Relaxed structures: P4mm BaTiO3(110) on P21/c La2Si2O7(011)

4 cells of BaTiO3(110) on 1 of La2Si2O7(011), with [1-10] along [100]; the film is strained by −2.2% and −3.6% in the plane and +2.1% along its normal. The learned potential PET-MAD placed the film on the substrate, for up to three pairs of terminations. DFT then relaxed up to 6 Å on each side of the interface, with the rest of the substrate held and the rest of the film rigid, and the same atoms of each slab alone.

The strained slab of P4mm BaTiO3(110) alone (28 Ba, 84 O and 28 Ti atoms), relaxed in r2SCAN+rVV10:
140
Lattice="5.4243 0 0 -0.0936 15.7818 0 0 0 33.6" pbc="T T F"
O 2.169 1.034 7.004
O 2.145 4.978 7.003
O 2.122 8.925 7.003
O 2.098 12.869 7.003
Ba 3.476 3.002 8.033
Ba 3.452 6.947 8.028
Ba 3.429 10.893 8.031
Ba 3.406 14.839 8.028
O 0.646 3.004 8.191
O 0.623 6.95 8.19
O 0.599 10.895 8.191
O 0.576 14.841 8.19
Ti 0.974 1.021 8.283
Ti 0.951 4.966 8.283
Ti 0.927 8.911 8.283
Ti 0.904 12.857 8.283
O 4.742 1.036 9.571
O 4.718 4.983 9.57
O 4.695 8.927 9.57
O 4.672 12.874 9.57
O 2.087 1.035 9.698
O 2.064 4.98 9.698
O 2.04 8.926 9.698
O 2.017 12.872 9.698
Ti 3.59 0.977 11.049
Ti 3.567 4.923 11.049
Ti 3.544 8.868 11.049
Ti 3.52 12.814 11.049
Ba 0.787 2.986 11.082
O 3.465 3.021 11.051
Ba 0.763 6.931 11.081
O 3.442 6.967 11.052
Ba 0.74 10.876 11.081
O 3.418 10.912 11.051
Ba 0.717 14.822 11.081
O 3.395 14.858 11.052
O 2.124 1.037 12.524
O 4.844 1.036 12.458
O 2.101 4.982 12.524
O 4.821 4.981 12.458
O 2.078 8.928 12.524
O 4.797 8.927 12.458
O 2.054 12.873 12.524
O 4.774 12.872 12.458
Ti 0.871 0.975 13.927
O 0.749 3.025 13.931
Ba 3.517 2.98 13.928
Ti 0.848 4.921 13.927
Ba 3.494 6.926 13.928
O 0.726 6.971 13.931
Ti 0.825 8.866 13.927
O 0.702 10.916 13.931
Ba 3.47 10.871 13.928
Ti 0.801 12.812 13.927
Ba 3.447 14.817 13.928
O 0.679 14.862 13.931
O 2.12 1.039 15.348
O 2.097 4.984 15.348
O 2.074 8.93 15.348
O 2.05 12.875 15.348
O 4.832 1.039 15.386
O 4.809 4.984 15.386
O 4.785 8.93 15.386
O 4.762 12.875 15.386
Ti 3.584 0.975 16.797
Ba 0.805 2.98 16.799
O 3.461 3.025 16.802
Ti 3.56 4.921 16.797
Ba 0.781 6.926 16.799
O 3.438 6.971 16.802
Ti 3.537 8.866 16.797
Ba 0.758 10.871 16.799
O 3.414 10.916 16.802
Ti 3.513 12.812 16.797
Ba 0.735 14.817 16.799
O 3.391 14.862 16.802
O 4.832 1.039 18.218
O 4.809 4.984 18.218
O 4.786 8.93 18.218
O 4.762 12.875 18.218
O 2.12 1.039 18.257
O 2.096 4.984 18.257
O 2.073 8.93 18.257
O 2.05 12.875 18.257
Ti 0.871 0.975 19.668
O 0.749 3.025 19.672
Ba 3.517 2.98 19.669
Ti 0.848 4.921 19.668
Ba 3.494 6.926 19.669
O 0.726 6.971 19.672
Ti 0.825 8.866 19.668
O 0.702 10.916 19.672
Ba 3.47 10.871 19.669
Ti 0.801 12.812 19.668
Ba 3.447 14.817 19.669
O 0.679 14.862 19.672
O 2.12 1.039 21.089
O 4.832 1.039 21.128
O 2.097 4.984 21.089
O 4.809 4.984 21.128
O 2.074 8.93 21.089
O 4.785 8.93 21.128
O 2.05 12.875 21.089
O 4.762 12.875 21.128
Ba 0.795 2.986 22.505
Ba 0.772 6.931 22.505
Ba 0.749 10.877 22.505
Ba 0.725 14.822 22.505
Ti 3.597 0.98 22.557
O 3.472 3.022 22.551
Ti 3.574 4.925 22.557
O 3.449 6.968 22.551
Ti 3.55 8.871 22.557
O 3.425 10.913 22.551
Ti 3.527 12.816 22.557
O 3.402 14.858 22.551
O 2.096 1.036 23.908
O 2.072 4.982 23.908
O 2.049 8.927 23.908
O 2.025 12.873 23.908
O 4.747 1.039 24.028
O 4.723 4.984 24.028
O 4.7 8.93 24.028
O 4.676 12.875 24.028
Ti 0.978 1.016 25.312
Ti 0.954 4.962 25.312
Ti 0.931 8.907 25.312
Ti 0.907 12.853 25.312
O 0.645 3.007 25.415
O 0.622 6.952 25.415
O 0.599 10.898 25.415
O 0.575 14.843 25.415
Ba 3.477 3.002 25.586
Ba 3.453 6.947 25.586
Ba 3.43 10.892 25.586
Ba 3.406 14.838 25.586
O 2.162 1.034 26.606
O 2.138 4.98 26.606
O 2.115 8.925 26.606
O 2.091 12.871 26.606
